Relaxed point defects in BaCu9Ge4 (I4/mcm)

Each is one defect in a periodic cell, named by the atoms that it adds and removes. Nearby atoms may have rearranged, and its site needn't be the most stable one. Unless it was free, the lattice is the bulk crystal's, which may come from another functional.

One Ba vacancy (Ba3Cu36Ge16), relaxed in PBEsol:
55
Lattice="4.1188 -4.1188 -5.9395 -4.1188 4.1188 -5.9395 8.2377 8.2377 -11.879" pbc="T T T"
Ge 6.814 5.658 -19.28
Ge 5.661 9.667 -19.272
Cu 8.241 4.122 -17.819
Cu 10.672 4.637 -17.83
Cu 4.634 5.81 -17.822
Cu 8.755 6.553 -17.807
Cu 6.557 7.731 -17.812
Cu 4.129 8.248 -17.819
Ge 6.767 5.6 -16.386
Ge 5.548 9.78 -16.365
Cu 7.3 3.158 -15.707
Cu 9.223 5.068 -15.696
Cu 5.076 7.297 -15.697
Cu 3.164 9.219 -15.707
Ba 4.119 4.119 -14.849
Cu 9.219 3.164 -13.99
Cu 7.297 5.076 -14.001
Cu 3.158 7.3 -13.991
Cu 5.068 9.223 -14.001
Ge 2.638 1.47 -13.312
Ge 6.769 2.645 -13.32
Ge 1.468 5.593 -13.32
Ge 5.6 6.767 -13.312
Cu 6.548 0.505 -11.879
Cu 0.507 1.681 -11.885
Cu 4.624 2.429 -11.879
Cu 2.427 3.603 -11.876
Cu 5.81 4.634 -11.876
Cu 3.614 5.808 -11.879
Cu 7.731 6.557 -11.885
Cu 1.69 7.733 -11.879
Ge 2.58 1.424 -10.417
Ge 6.764 2.65 -10.438
Ge 1.474 5.587 -10.438
Ge 5.658 6.814 -10.417
Cu 3.134 -0.95 -9.757
Cu 5.056 0.961 -9.767
Cu 0.955 3.138 -9.768
Cu -0.957 5.06 -9.757
Ba 4.119 4.119 -8.909
Cu 5.06 -0.957 -8.061
Cu 3.138 0.955 -8.051
Cu -0.95 3.134 -8.062
Cu 0.961 5.056 -8.051
Ge 2.577 -1.43 -7.393
Ge 1.424 2.58 -7.401
Cu -2.434 3.601 -5.951
Cu 4.109 -0.01 -5.94
Cu 1.681 0.507 -5.933
Cu -0.518 1.685 -5.928
Cu 3.603 2.427 -5.943
Cu -0.003 4.115 -5.94
Ge 2.689 -1.542 -4.486
Ge 1.47 2.638 -4.507
Ba 0 0 -2.97

One Cu vacancy (Ba4Cu35Ge16), relaxed in PBEsol:
55
Lattice="4.1188 -4.1188 -5.9395 -4.1188 4.1188 -5.9395 8.2377 8.2377 -11.879" pbc="T T T"
Ge 6.767 5.59 -19.261
Ge 5.596 9.715 -19.259
Cu 10.677 4.624 -17.819
Cu 4.625 5.809 -17.819
Cu 8.743 6.558 -17.819
Cu 6.548 7.732 -17.819
Ge 6.767 5.59 -16.376
Ge 5.596 9.715 -16.378
Cu 7.256 3.137 -15.709
Cu 9.22 5.101 -15.709
Cu 5.076 7.281 -15.703
Cu 3.162 9.195 -15.703
Ba 4.107 4.107 -14.849
Cu 9.195 3.162 -13.995
Cu 7.281 5.076 -13.995
Cu 3.137 7.256 -13.989
Cu 5.101 9.22 -13.989
Ge 2.63 1.489 -13.312
Ge 6.76 2.642 -13.32
Ge 1.438 5.557 -13.268
Ge 5.59 6.767 -13.322
Cu 6.56 0.487 -11.879
Cu 0.489 1.764 -11.879
Cu 4.606 2.441 -11.879
Cu 2.355 3.63 -11.879
Cu 8.238 4.119 -11.879
Cu 5.809 4.625 -11.879
Cu 3.613 5.799 -11.879
Cu 7.732 6.548 -11.879
Cu 1.68 7.732 -11.879
Cu 4.119 8.238 -11.879
Ge 1.438 5.557 -10.49
Ge 2.63 1.489 -10.446
Ge 6.76 2.642 -10.438
Ge 5.59 6.767 -10.436
Cu 3.161 -0.958 -9.766
Cu 5.076 0.958 -9.766
Cu 0.931 3.188 -9.794
Cu -0.931 5.049 -9.794
Ba 0.012 0.012 -8.909
Ba 4.107 4.107 -8.909
Cu -0.958 3.161 -8.053
Cu 0.958 5.076 -8.053
Cu 5.049 -0.931 -8.024
Cu 3.188 0.931 -8.024
Ge 1.489 2.63 -7.373
Ge 2.68 -1.438 -7.329
Cu 1.764 0.489 -5.94
Cu -0.487 1.677 -5.94
Cu 3.63 2.355 -5.94
Cu -2.441 3.631 -5.94
Cu 0 4.119 -5.94
Ge 2.68 -1.438 -4.551
Ge 1.489 2.63 -4.506
Ba 0.012 0.012 -2.97

One Ge vacancy (Ba4Cu36Ge15), relaxed in PBEsol:
55
Lattice="4.1188 -4.1188 -5.9395 -4.1188 4.1188 -5.9395 8.2377 8.2377 -11.879" pbc="T T T"
Ge 6.75 5.577 -19.266
Ge 5.59 9.709 -19.256
Cu 10.663 4.616 -17.824
Cu 4.615 5.802 -17.826
Cu 8.734 6.544 -17.824
Cu 6.539 7.722 -17.82
Ge 6.753 5.572 -16.381
Ge 5.59 9.709 -16.389
Cu 7.278 3.159 -15.706
Cu 9.214 5.095 -15.708
Cu 5.066 7.273 -15.707
Cu 3.154 9.185 -15.707
Ba 4.104 4.077 -14.849
Cu 9.195 3.164 -13.992
Cu 7.283 5.076 -13.992
Cu 3.121 7.24 -14.007
Cu 5.089 9.208 -14.001
Ge 6.743 2.624 -13.359
Ge 2.634 1.463 -13.317
Ge 5.577 6.75 -13.327
Ge 1.423 5.542 -13.11
Cu 4.12 0.001 -11.866
Cu 6.535 0.504 -11.87
Cu 0.483 1.762 -11.877
Cu 4.623 2.416 -11.87
Cu 2.38 3.584 -11.88
Cu 8.222 4.103 -11.883
Cu 5.802 4.615 -11.886
Cu 3.601 5.799 -11.869
Cu 7.722 6.539 -11.88
Cu 1.68 7.72 -11.869
Cu 4.107 8.226 -11.891
Cu 1.447 5.565 -10.531
Ge 2.623 1.492 -10.438
Ge 6.75 2.631 -10.436
Ge 5.572 6.753 -10.441
Cu 3.161 -0.958 -9.758
Cu 0.911 3.209 -9.802
Cu -0.91 5.03 -9.802
Cu 5.081 0.962 -9.707
Ba 0.003 0.002 -8.911
Ba 4.077 4.104 -8.91
Cu 0.954 5.073 -8.097
Cu 5.045 -0.936 -8.022
Cu 3.183 0.926 -8.022
Cu -0.963 3.156 -8.05
Ge 1.463 2.634 -7.377
Ge 2.664 -1.455 -7.329
Cu 1.762 0.483 -5.937
Cu -0.492 1.679 -5.935
Cu 3.584 2.38 -5.941
Cu -2.44 3.627 -5.935
Ge 2.667 -1.452 -4.558
Ge 1.492 2.623 -4.499
Ba 0.002 0.003 -2.971
